Relaxed structures: amorphous Ag8Sb5Te87

A learned potential made each cell by melting and quenching, and DFT then relaxed it at 0 K.

A cell of the glass, with its volume free (Ag9Sb5Te90), relaxed in r2SCAN+rVV10:
104
Lattice="15.2001 0 0 0 15.2001 0 0 0 15.2001" pbc="T T T"
Te 14.942 13.557 0.014
Te 9.003 7.805 0.37
Te 11.558 0.716 0.613
Te 12.555 5.845 0.79
Te 3.118 11.036 0.923
Te 3.725 4.331 1.024
Te 6.613 6.631 1.271
Ag 5.362 9.495 1.377
Te 14.678 2.991 1.53
Te 1.327 6.678 1.486
Te 14.834 8.904 1.463
Sb 6.037 2.423 1.592
Te 8.45 0.753 1.731
Te 1.344 0.956 1.955
Te 10.794 4.052 2.064
Te 10.35 12.686 2.198
Te 13.653 12.695 2.417
Te 3.89 13.476 2.38
Te 7.483 12.731 2.5
Te 12.393 7.974 2.842
Te 7.558 9.991 3.046
Te 7.144 4.615 3.268
Te 1.441 10.484 3.294
Te 0.489 4.848 3.593
Te 5.048 0.867 3.917
Te 14.546 14.919 4.071
Te 9.682 7.12 4.211
Te 4.275 7.168 4.19
Ag 5.231 9.808 4.423
Te 11.995 3.707 4.579
Te 8.566 0.865 4.719
Ag 13.506 6.187 4.705
Te 11.33 0.301 4.827
Te 3.894 3.304 4.776
Te 3.612 12.041 4.801
Sb 1.691 7.97 4.915
Te 11.057 12.682 4.997
Ag 7.23 13.634 5.182
Te 14.876 2.546 5.538
Ag 7.639 3.226 5.984
Te 14.392 10.167 5.993
Ag 5.523 5.388 6.088
Te 10.631 9.039 6.122
Te 9.803 5.022 6.227
Te 0.036 13.583 6.756
Ag 2.463 14.733 6.81
Te 2.215 2.394 6.859
Te 13.063 7.8 6.932
Te 8.178 11.61 6.85
Te 5.175 14.622 6.894
Te 2.109 9.875 7.001
Te 4.998 9.042 7.22
Te 1.183 5.922 7.469
Te 7.622 6.633 7.453
Te 5.912 1.948 7.778
Sb 13.062 0.594 7.91
Te 10.621 2.326 8.044
Te 12.119 11.368 7.971
Te 3.753 5.169 8.487
Te 9.859 12.986 8.698
Te 6.2 10.952 8.825
Te 14.849 2.585 8.972
Te 0.474 7.861 9.273
Te 8.049 0.73 9.451
Te 0.2 12.209 9.455
Te 7.719 4.79 9.584
Te 11.693 6.131 9.599
Te 2.995 12.118 9.563
Te 4.376 7.436 9.897
Te 12.382 14.417 10.385
Te 11.199 3.46 10.539
Te 12.475 9.968 10.454
Te 3.501 0.082 10.76
Te 9.832 9.209 10.779
Te 14.263 6.005 10.889
Te 6.168 14.205 10.893
Ag 15.145 14.202 11.336
Te 0.663 1.723 11.38
Te 3.98 2.794 11.529
Te 8.619 11.642 11.521
Te 10.228 0.578 11.6
Te 7.474 6.758 11.623
Te 3.82 10.416 11.708
Te 6.724 2.581 11.961
Te 4.147 6.069 12.565
Te 0.36 9.894 12.826
Te 1.435 6.404 12.886
Sb 13.658 12.05 13.115
Sb 9.914 6.542 13.193
Te 2.089 14.077 13.243
Te 13.25 8.342 13.255
Te 12.889 4.034 13.4
Te 4.73 12.463 13.575
Te 5.647 8.624 13.7
Te 13.648 1.378 14.105
Te 9.567 3.851 14.089
Te 7.307 10.987 14.057
Te 7.94 15.17 14.071
Te 6.768 4.176 14.278
Te 10.608 13.687 14.42
Ag 0.632 4.453 14.616
Te 5.156 0.262 14.807
Te 2.668 2.181 14.839
Te 11.957 10.427 14.766

A cell of the glass, with its volume free (Ag7Sb5Te86), relaxed in r2SCAN+rVV10:
98
Lattice="15.0209 0 0 0 15.0209 0 0 0 15.0209" pbc="T T T"
Te 6.097 2.905 0.169
Te 10.225 10.184 0.379
Te 3.55 4.059 0.518
Te 10.897 14.853 0.49
Te 12.607 12.023 0.551
Te 0.443 5.661 0.877
Sb 1.886 1.739 1.178
Te 9.062 1.904 1.312
Te 6.797 12.151 1.316
Te 4.264 14.981 1.537
Te 2.691 12.48 1.632
Te 0.812 9.764 1.727
Ag 9.386 6.232 1.778
Te 11.792 7.903 1.822
Te 10.991 3.825 1.939
Te 2.362 7.366 1.881
Te 6.542 6.272 2.111
Te 14.977 14.382 2.189
Te 7.105 9.62 2.379
Te 12.963 1.276 2.592
Te 9.169 13.186 2.807
Te 6.735 3.635 2.922
Sb 13.466 11.775 3.235
Te 13.497 5.804 3.332
Te 1.269 2.795 3.874
Te 11.274 9.797 3.925
Te 5.492 0.28 4.007
Te 4.566 9.293 3.959
Te 11.801 13.91 4.361
Te 3.521 4.381 4.453
Te 9.424 6.052 4.615
Sb 4.963 12.234 4.586
Ag 1.003 14.976 4.709
Te 2.125 12.326 4.822
Ag 5.845 6.998 4.922
Te 0.787 7.352 4.958
Te 8.178 12.383 5.288
Ag 3.411 1.396 5.393
Te 9.63 1.596 5.416
Te 8.339 8.427 5.676
Te 11.995 5.905 5.869
Te 6.796 4.647 5.995
Ag 12.578 8.624 6.096
Te 2.59 9.229 6.22
Te 11.167 11.873 6.303
Te 7.681 14.926 6.586
Te 13.899 0.45 6.815
Te 13.798 11.046 7.004
Te 4.415 3.482 7.06
Te 2.302 14.592 7.223
Te 11.516 1.981 7.332
Te 14.631 7.026 7.457
Te 4.303 7.468 7.632
Te 5.041 11.907 7.562
Te 15.008 3.002 7.866
Te 6.385 9.466 7.957
Te 10.592 8.657 8.328
Te 1.677 5.411 8.626
Ag 13.579 13.391 8.631
Te 9.259 4.612 8.846
Te 9.108 11.024 8.963
Te 6.762 2.207 9.082
Te 2.066 1.654 9.2
Te 1.343 10.662 9.417
Ag 6.898 13.14 9.538
Te 9.036 0.083 9.709
Te 4.948 0.227 9.918
Te 12.824 9.314 9.902
Te 7.549 6.506 10.098
Te 0.903 13.26 10.225
Te 11.284 13.189 10.285
Te 3.975 10.784 10.773
Te 0.829 7.218 10.973
Te 4.067 4.479 11.062
Te 10.601 3.928 11.17
Te 4.438 8.081 11.195
Te 13.007 5.446 11.382
Sb 8.447 9.857 11.592
Te 6.615 11.919 12.07
Te 12.562 14.962 12.061
Te 0.637 3.099 12.241
Te 6.612 5.028 12.238
Te 11.857 7.987 12.178
Te 8.871 1.056 12.338
Te 0.803 9.655 12.544
Te 5.328 0.796 12.678
Te 10.82 11.026 12.729
Te 14.553 13.169 12.727
Sb 2.226 5.542 13.042
Te 2.662 0.167 13.216
Te 3.045 12.485 13.819
Te 4.04 7.907 13.923
Te 9.161 6.22 13.993
Te 8.618 13.865 14.038
Te 7.787 8.594 14.344
Te 12.084 4.562 14.372
Te 14.195 2.471 14.482
Te 14.197 8.895 14.579

A cell of the glass, with its volume free (Ag9Sb5Te89), relaxed in r2SCAN+rVV10:
103
Lattice="15.1772 0 0 0 15.1772 0 0 0 15.1772" pbc="T T T"
Te 12.966 8.314 0.039
Te 10.273 13.051 0.202
Te 2.544 13.273 0.451
Te 1.935 7.756 0.777
Te 0.063 1.219 0.999
Te 6.765 12.435 0.995
Te 8.586 1.618 1.205
Te 9.465 5.633 1.219
Sb 4.204 11.035 1.327
Te 4.4 0.039 1.419
Te 5.634 4.201 1.386
Te 14.708 9.829 1.704
Te 5.714 8.266 1.845
Ag 7.922 10.043 1.978
Te 13.841 14.201 2.013
Te 0.418 5.899 2.295
Te 2.389 1.493 2.742
Te 12.237 10.835 2.738
Te 12.694 3.874 2.774
Te 10.624 1.235 3.032
Te 7.08 6.057 2.989
Ag 0.881 12.908 2.964
Te 7.151 13.915 3.436
Te 2.497 10.772 3.576
Te 10.879 5.922 3.885
Te 9.868 13.66 3.966
Te 14.553 7.515 4.268
Te 9.22 10.516 4.34
Te 4.408 4.393 4.423
Ag 11.873 8.463 4.396
Te 1.636 3.754 4.949
Te 13.848 11.974 5.044
Te 1.474 14.842 5.019
Te 13.129 0.546 5.237
Te 5.895 2.102 5.232
Te 13.611 3.342 5.382
Te 8.365 3.689 5.545
Te 6.66 11.553 5.538
Te 4.308 14.352 5.618
Te 9.159 7.928 5.651
Te 4.73 8.217 6.036
Te 2.928 10.502 6.504
Te 1.169 6.325 6.577
Te 12.684 9.989 6.675
Ag 9.752 13.259 6.799
Ag 2.096 1.875 6.945
Te 7.468 5.785 7.046
Te 0.768 12.75 7.076
Te 6.822 13.934 7.206
Te 11.852 14.898 7.577
Te 3.637 6.471 7.908
Te 6.965 9.908 7.875
Te 4.574 3.051 8.008
Te 12.665 6.312 8.237
Te 9.112 1.335 8.348
Te 14.949 8.607 8.339
Te 0.099 3.576 8.509
Te 11.091 3.883 8.457
Te 2.818 14.859 8.548
Te 10.73 8.275 8.736
Te 9.192 11.406 8.801
Te 5.403 0.725 9.319
Te 14.641 1.048 9.528
Ag 8.825 5.391 9.474
Te 3.068 10.122 9.487
Ag 0.557 11.244 9.706
Te 13.007 11.676 9.931
Te 4.828 12.21 9.884
Te 7.673 2.869 10.28
Te 2.903 3.785 10.258
Te 10.285 14.882 10.433
Te 0.99 7.014 10.512
Te 5.613 7.402 10.569
Ag 13.935 5.166 10.68
Te 12.049 2.748 10.879
Te 8.041 13.308 10.992
Sb 1.843 0.75 11.126
Te 11.908 9.334 11.077
Te 8.26 7.415 11.406
Te 0.93 13.224 11.802
Te 5.089 4.074 12.044
Te 13.001 13.794 11.954
Te 0.431 9.158 12.319
Te 3.766 13.132 12.351
Te 9.688 3.426 12.519
Te 12.207 6.539 12.566
Te 0.082 3.251 12.82
Te 4.108 7.107 12.94
Te 3.498 9.856 13.231
Te 7.051 15.168 13.187
Te 6.276 10.687 13.36
Te 9.734 11.159 13.468
Te 13.335 1.276 13.647
Sb 9.672 0.555 13.997
Te 4.429 2.082 13.977
Sb 15.092 6.966 14.039
Sb 6.979 7.948 14.208
Te 7.391 4.811 14.371
Te 11.635 4.567 14.51
Te 0.118 11.455 14.558
Te 2.072 3.604 14.713
Ag 13 13.067 14.735
Te 9.576 8.887 15.145

A cell of the glass, with its volume free (Ag7Sb5Te85), relaxed in r2SCAN+rVV10:
97
Lattice="14.8954 0 0 0 14.8954 0 0 0 14.8954" pbc="T T T"
Te 4.318 4.784 0.038
Te 11.864 4.783 0.095
Te 8.985 8.993 0.422
Te 11.264 12.861 0.394
Te 13.72 9.495 0.509
Te 14.771 14.074 0.707
Te 2.892 10.93 0.872
Te 0.751 3.326 1.212
Te 1.74 7.146 1.36
Sb 12.147 2.227 1.523
Te 4.939 2.05 1.583
Te 8.964 13.969 1.702
Te 6.738 11.132 1.826
Te 9.286 2.327 1.971
Te 9.223 5.227 2.029
Te 2.246 13.521 2.035
Te 10.793 9.875 2.316
Te 5.69 8.561 2.425
Te 4.046 5.699 2.78
Te 0.911 9.402 2.842
Te 14.53 5.415 2.942
Te 13.089 14.151 2.982
Te 6.202 0.007 3.206
Te 2.067 1.613 3.311
Te 4.93 12.348 3.949
Te 6.42 4.263 4.01
Te 10.783 5.909 4.234
Te 12.584 3.72 4.258
Te 9.019 10.999 4.274
Te 3.934 9.463 4.512
Te 14.55 1.068 4.667
Te 10.346 14.533 5.106
Te 9.459 2.247 5.238
Te 0.122 11.927 5.2
Sb 14.866 7.921 5.33
Te 7.381 7.19 5.36
Te 12.76 10.17 5.366
Te 2.715 6.441 5.526
Te 2.977 13.663 5.797
Ag 6.7 0.808 5.936
Te 4.976 2.877 5.986
Te 9.366 9.146 6.294
Te 1.227 4.149 6.474
Te 8.113 13.539 6.721
Te 1.571 9.958 6.791
Ag 5.57 8.808 6.859
Te 8.276 5.337 7.275
Te 13.451 6.197 7.54
Te 12.308 0.326 7.855
Te 6.073 11.457 7.907
Te 0.089 1.842 7.984
Te 10.358 2.362 7.981
Ag 12.239 10.511 8.064
Te 5.841 4.377 8.211
Te 3.263 7.747 8.169
Te 3.596 12.592 8.304
Te 0.173 13.319 8.458
Ag 8.272 0.494 8.915
Te 3.581 1.885 8.949
Te 9.866 11.598 9.03
Sb 0.881 5.592 9.15
Te 11.975 7.819 9.296
Te 7.102 8.075 9.365
Te 14.753 10.637 9.351
Te 5.462 0.177 10.088
Te 14.335 3.277 10.35
Te 3.221 9.61 10.466
Te 8.249 2.916 10.625
Te 12.329 0.632 10.696
Te 9.967 13.798 10.83
Te 11.134 5.351 10.889
Te 9.5 9.323 10.963
Te 14.759 7.69 11.141
Sb 6.002 9.968 11.137
Te 0.569 14.331 11.106
Ag 2.108 2.623 11.211
Te 3.466 5.134 11.286
Sb 6.814 5.98 11.709
Te 13.396 11.746 11.765
Te 2.778 12.826 12.026
Te 6.017 2.046 12.21
Te 2.501 7.496 12.378
Te 7.577 12.774 12.64
Te 10.147 3.223 12.742
Te 9.506 6.778 12.651
Te 11.996 9.583 12.79
Te 5.901 8.107 13.322
Ag 9.66 11.083 13.537
Te 14.329 4.458 13.614
Te 0.935 11.077 13.621
Te 1.617 1.526 13.705
Te 11.799 0.396 13.924
Ag 14.509 7.189 14.095
Te 7.771 0.179 14.163
Te 4.089 0.419 14.28
Te 6.99 4.404 14.26
Te 5.235 11.688 14.305

A cell of the glass, with its volume free (Ag9Sb5Te89), relaxed in r2SCAN+rVV10:
103
Lattice="15.1925 0 0 0 15.1925 0 0 0 15.1925" pbc="T T T"
Ag 11.14 5.446 0.127
Te 9.955 8.726 0.684
Te 3.599 3.175 0.852
Te 10.736 2.711 1.252
Te 7.692 15.184 1.326
Te 1.482 10.189 1.446
Te 12.476 10.694 1.373
Te 3.601 14.205 1.474
Te 7.98 3.014 1.711
Te 14.095 2.817 1.944
Te 7.805 9.803 2.028
Te 1.192 0.921 2.104
Te 10.482 14.426 2.09
Te 2.047 5.822 2.249
Ag 6.122 12.982 2.202
Ag 14.568 7.058 2.345
Te 8.272 5.845 2.633
Te 4.655 6.684 2.816
Te 14.937 13.921 3.067
Te 11 5.517 3.284
Te 14.179 9.639 3.297
Te 2.297 12.075 3.342
Te 4.927 10.793 3.444
Te 10.006 12.126 3.654
Te 5.477 4.679 4.519
Te 7.001 0.467 4.621
Te 10.062 1.396 4.57
Te 11.058 8.047 4.673
Te 13.047 1.39 4.767
Te 3.956 1.67 4.792
Te 14.041 5.826 4.856
Te 8.497 9.01 4.966
Ag 7.899 13.128 5.362
Te 1.529 8.862 5.62
Te 12.028 12.572 5.586
Te 3.323 14.284 5.782
Te 9.49 3.744 6.026
Te 1.845 5.63 6.006
Te 5.965 11.184 6.04
Te 0.578 14.387 5.975
Te 1.579 2.802 6.149
Te 13.433 3.48 6.465
Ag 10.542 10.342 6.562
Ag 10.19 14.786 6.624
Sb 14.086 8.844 6.69
Te 4.576 5.804 6.906
Te 6.231 1.542 7.158
Te 2.425 10.878 7.541
Sb 11.206 6.326 7.713
Te 8.006 6.831 7.908
Te 9.472 12.525 7.953
Ag 6.245 9.038 8.087
Te 12.362 0.835 8.226
Te 8.704 2.285 8.278
Te 14.1 6.526 8.423
Te 13.429 13.339 8.488
Te 2.518 2.352 8.949
Te 10.352 8.774 8.916
Te 14.906 10.525 8.943
Ag 5.011 3.954 8.991
Te 0.618 15.1 8.961
Te 6.955 11.802 9.063
Te 3.679 8.925 9.152
Te 11.071 4.587 9.944
Te 2.617 13.199 9.899
Te 6.3 14.651 9.919
Sb 8.279 5.257 10.317
Te 1.942 5.245 10.411
Ag 11.333 12.571 10.389
Te 12.529 9.83 10.51
Te 5.263 6.384 10.823
Te 9.946 15.044 10.912
Te 12.425 1.124 11.068
Te 5.853 2.118 11.061
Te 14.697 3.988 11.054
Sb 13.581 6.696 11.333
Te 4.518 11.128 11.305
Te 8.748 11.426 11.561
Te 1.035 7.739 11.673
Te 0.491 12.442 11.741
Te 7.166 9.055 11.778
Te 3.232 1.525 11.851
Te 9.337 7.303 12.109
Te 5.784 13.371 12.529
Te 8.673 2.839 12.753
Te 12.723 12.582 13.008
Te 5.305 5.07 13.275
Sb 2.593 4.09 13.419
Te 11.274 3.217 13.505
Te 8.971 15.075 13.583
Te 0.445 0.587 13.701
Te 1.769 13.254 14.099
Te 13.385 9.392 14.273
Te 9.412 12.194 14.307
Te 13.006 14.943 14.313
Te 4.404 7.956 14.385
Te 14.734 3.497 14.498
Te 1.826 6.971 14.68
Te 3.52 10.684 14.66
Te 8.541 6.397 14.937
Te 6.702 11.57 14.936
Te 13.59 6.632 14.963
Te 5.035 0.919 15.088

A cell of the glass, with its volume free (Ag7Sb5Te85), relaxed in r2SCAN+rVV10:
97
Lattice="15.0502 0 0 0 15.0502 0 0 0 15.0502" pbc="T T T"
Te 4.1 7.875 0.073
Te 0.501 1.059 0.207
Ag 13.2 13.835 0.564
Te 14.76 4.789 1.008
Te 6.49 13.15 1
Te 8.663 3.975 1.128
Te 3.296 14.426 1.218
Ag 13.635 7.319 1.332
Ag 2.433 9.942 1.284
Te 8.946 11.884 1.329
Te 12.466 11.229 1.375
Te 9.803 0.829 1.807
Sb 11.465 4.281 1.982
Te 6.257 6.95 2.088
Sb 4.723 4.555 2.228
Te 4.906 10.543 2.431
Te 11.055 7.179 2.527
Te 13.802 0.804 2.628
Te 1.317 12.524 2.612
Te 0.673 8.41 2.808
Te 6.652 1.231 2.929
Te 1.022 3.663 3.167
Te 10.247 13.535 3.299
Te 3.856 1.029 3.415
Te 2.728 5.872 3.746
Te 14.238 10.547 3.678
Te 8.027 5.435 3.996
Te 4.774 8.487 4.322
Te 0.588 14.6 4.328
Ag 3.427 12.06 4.468
Te 8.002 9.476 4.688
Te 10.631 10.355 4.677
Te 10.973 3.449 4.752
Sb 6.913 13.407 4.989
Te 12.162 7.446 5.064
Te 13.378 4.909 5.23
Te 12.012 0.511 5.27
Te 7.521 2.65 5.31
Te 2.603 9.786 5.819
Te 13.255 13.037 5.883
Te 4.318 14.192 5.962
Te 0.3 7.089 6.547
Te 2.039 3.315 6.632
Te 8.138 6.685 6.556
Te 6.826 11.163 6.74
Te 8.351 0.192 6.796
Te 10.986 11.784 7.047
Te 3.837 5.491 7.429
Te 14.279 9.55 7.714
Te 1.277 14.79 7.726
Te 8.653 4.21 7.815
Te 13.823 2.592 7.964
Te 5.367 8.106 8.301
Sb 2.411 11.09 8.312
Te 4.771 12.711 8.449
Te 11.796 0.879 8.677
Te 6.547 0.816 8.843
Te 2.918 1.855 8.871
Te 12.601 5.077 9.043
Sb 0.37 5.606 8.993
Te 13.49 12.354 9.232
Te 4.243 4.525 9.979
Ag 7.049 4.631 10.059
Te 7.384 7.479 10.139
Te 3.36 9.083 10.07
Te 10.512 10.073 10.264
Te 0.944 13.769 10.348
Te 14.989 8.282 10.363
Te 8.574 12.233 10.361
Te 8.492 0.661 10.822
Te 12.332 7.646 11.002
Te 12.319 1.249 11.408
Ag 15.041 1.182 11.358
Te 3.378 0.042 11.552
Ag 11.874 3.98 11.563
Te 12.76 11.787 11.846
Te 5.098 12.888 11.759
Te 8.626 3.25 11.973
Te 15.018 4.625 12.308
Te 5.799 7.584 12.52
Te 1.864 2.687 12.736
Te 1.234 7.037 12.804
Te 9.742 8.889 12.85
Te 9.195 12.509 13.102
Te 6.043 3.89 13.169
Te 7.233 9.954 13.305
Te 14.879 12.983 13.39
Te 7.268 14.68 13.77
Te 1.03 10.493 13.94
Te 3.869 11.705 13.918
Te 11.732 5.417 13.965
Te 9.02 6.006 14.167
Te 11.058 0.292 14.399
Te 5.075 1.629 14.473
Te 13.349 9.404 14.587
Te 13.1 2.382 14.746
Te 3.434 5.175 14.775
